Relaxed crystal structures

Ba2ZnO2I2 (C2/m), relaxed in r2SCAN+rVV10:
{"group": "C2/m", "cell": {"a": 12.157, "b": 4.367, "c": 8.606, "beta": 123.49}, "sites": [["Ba", "4i", 0.2032, 0, 0.7805], ["Zn", "2a", 0, 0, 0], ["O", "4i", 0.1668, 0, 0.0577], ["I", "4i", 0.429, 0, 0.6522]]}

KZnAuCl4 (C2), relaxed in r2SCAN+rVV10:
{"group": "C2", "cell": {"a": 10.059, "b": 7.909, "c": 6.523, "beta": 134.14}, "sites": [["K", "2a", 0, 0.52, 0], ["Zn", "2a", 0, 0.0007, 0], ["Au", "2b", 0, 0.1754, 0.5], ["Cl", "4c", 0.8183, 0.1766, 0.0118], ["Cl", "4c", 0.1714, 0.8474, 0.3967]]}

LiZnAuCl4 (P2), relaxed in r2SCAN+rVV10:
{"group": "P2", "cell": {"a": 4.904, "b": 5.742, "c": 5.96, "beta": 86.26}, "sites": [["Zn", "1a", 0, 0, 0], ["Li", "1c", 0.5, 0.5699, 0], ["Au", "1b", 0, 0.3028, 0.5], ["Cl", "2e", 0.7164, 0.2646, 0.2089], ["Cl", "2e", 0.2264, 0.7911, 0.2409]]}

CsZnAuCl4 (C2), relaxed in r2SCAN+rVV10:
{"group": "C2", "cell": {"a": 10.238, "b": 8.663, "c": 6.353, "beta": 130.04}, "sites": [["Cs", "2a", 0, 0.519, 0], ["Zn", "2a", 0, -0.0081, 0], ["Au", "2b", 0, 0.1674, 0.5], ["Cl", "4c", 0.8345, 0.1648, 0.0288], ["Cl", "4c", 0.1661, 0.8563, 0.3841]]}

ZnB2O4 (Ibam), relaxed in r2SCAN+rVV10:
{"group": "Ibam", "cell": {"a": 11.486, "b": 4.322, "c": 5.672}, "sites": [["Zn", "4a", 0, 0, 0.25], ["B", "8j", 0.1926, 0.3296, 0], ["O", "8j", 0.0833, 0.2185, 0], ["O", "8j", 0.2078, 0.6486, 0]]}

ZnAu2Cl4 (P42/nnm), relaxed in r2SCAN+rVV10:
{"group": "P4_2/nnm", "origin": 1, "cell": {"a": 4.965, "c": 14.222}, "sites": [["Zn", "2a", 0, 0, 0], ["Au", "4e", 0.25, 0.25, 0.25], ["Cl", "8m", 0.2675, 0.2675, 0.0895]]}

Ba2ZnO2Br2 (C2/m), relaxed in r2SCAN+rVV10:
{"group": "C2/m", "cell": {"a": 11.807, "b": 4.217, "c": 8.098, "beta": 122.08}, "sites": [["Ba", "4i", 0.1959, 0, 0.7595], ["Zn", "2a", 0, 0, 0], ["O", "4i", 0.1694, 0, 0.0613], ["Br", "4i", 0.4318, 0, 0.654]]}

Sr2ZnO2I2 (C2/m), relaxed in r2SCAN+rVV10:
{"group": "C2/m", "cell": {"a": 11.722, "b": 4.152, "c": 8.332, "beta": 122.95}, "sites": [["Sr", "4i", 0.2032, 0, 0.789], ["Zn", "2a", 0, 0, 0], ["O", "4i", 0.1737, 0, 0.0611], ["I", "4i", 0.4268, 0, 0.6513]]}
